Relaxed crystal structures

V4Mn3Al (Im-3m), relaxed in r2SCAN:
{"group": "Im-3m", "cell": {"a": 6.038}, "sites": [["Al", "2a", 0, 0, 0], ["Mn", "6b", 0, 0.5, 0.5], ["V", "8c", 0.25, 0.25, 0.25]]}

V4Mn3Co (Im-3m), relaxed in r2SCAN:
{"group": "Im-3m", "cell": {"a": 5.835}, "sites": [["Co", "2a", 0, 0, 0], ["Mn", "6b", 0, 0.5, 0.5], ["V", "8c", 0.25, 0.25, 0.25]]}

V4Mn5Al (P4/m), relaxed in r2SCAN:
{"group": "P4/m", "cell": {"a": 6.689, "c": 3.006}, "sites": [["Al", "1a", 0, 0, 0], ["V", "4j", 0.3924, 0.1986, 0], ["Mn", "4k", 0.1007, 0.3055, 0.5], ["Mn", "1d", 0.5, 0.5, 0.5]]}

V4Mn5Co (P4/m), relaxed in r2SCAN:
{"group": "P4/m", "cell": {"a": 6.569, "c": 2.988}, "sites": [["Co", "1a", 0, 0, 0], ["V", "4j", 0.3962, 0.1989, 0], ["Mn", "4k", 0.0976, 0.2943, 0.5], ["Mn", "1d", 0.5, 0.5, 0.5]]}

V3Mn4Co (Im-3m), relaxed in r2SCAN:
{"group": "Im-3m", "cell": {"a": 5.903}, "sites": [["Co", "2a", 0, 0, 0], ["V", "6b", 0, 0.5, 0.5], ["Mn", "8c", 0.25, 0.25, 0.25]]}

V2Mn3Co (P4/mmm), relaxed in r2SCAN:
{"group": "P4/mmm", "cell": {"a": 2.946, "c": 8.735}, "sites": [["Co", "1a", 0, 0, 0], ["V", "2g", 0, 0, 0.3309], ["Mn", "2h", 0.5, 0.5, 0.158], ["Mn", "1d", 0.5, 0.5, 0.5]]}

V4Mn5Co (C2/m), relaxed in r2SCAN:
{"group": "C2/m", "cell": {"a": 12.553, "b": 4.181, "c": 5.107, "beta": 105.82}, "sites": [["Co", "2a", 0, 0, 0], ["V", "4i", 0.5982, 0, 0.3911], ["V", "4i", 0.1977, 0, 0.8002], ["Mn", "2c", 0, 0, 0.5], ["Mn", "4i", 0.1981, 0, 0.2968], ["Mn", "4i", 0.5988, 0, 0.9005]]}

V4Mn5Co (P2/m), relaxed in r2SCAN:
{"group": "P2/m", "cell": {"a": 9.099, "b": 4.61, "c": 9.041, "beta": 89.58}, "sites": [["Co", "1a", 0, 0, 0], ["Mn", "1h", 0.5, 0.5, 0.5], ["V", "2m", 0.4035, 0, 0.3981], ["V", "2n", 0.0988, 0.5, 0.8968], ["Mn", "2m", 0.4704, 0, 0.1335], ["Mn", "2m", 0.1277, 0, 0.4623], ["Mn", "2n", 0.3741, 0.5, 0.9604], ["Mn", "2n", 0.0324, 0.5, 0.6317], ["Mn", "2m", 0.7464, 0, 0.0642], ["Mn", "2m", 0.0609, 0, 0.7474], ["Co", "2n", 0.4375, 0.5, 0.2422], ["Mn", "2n", 0.7578, 0.5, 0.5703], ["V", "4o", 0.1897, 0.2519, 0.1796], ["V", "4o", 0.3122, 0.7509, 0.6813]]}
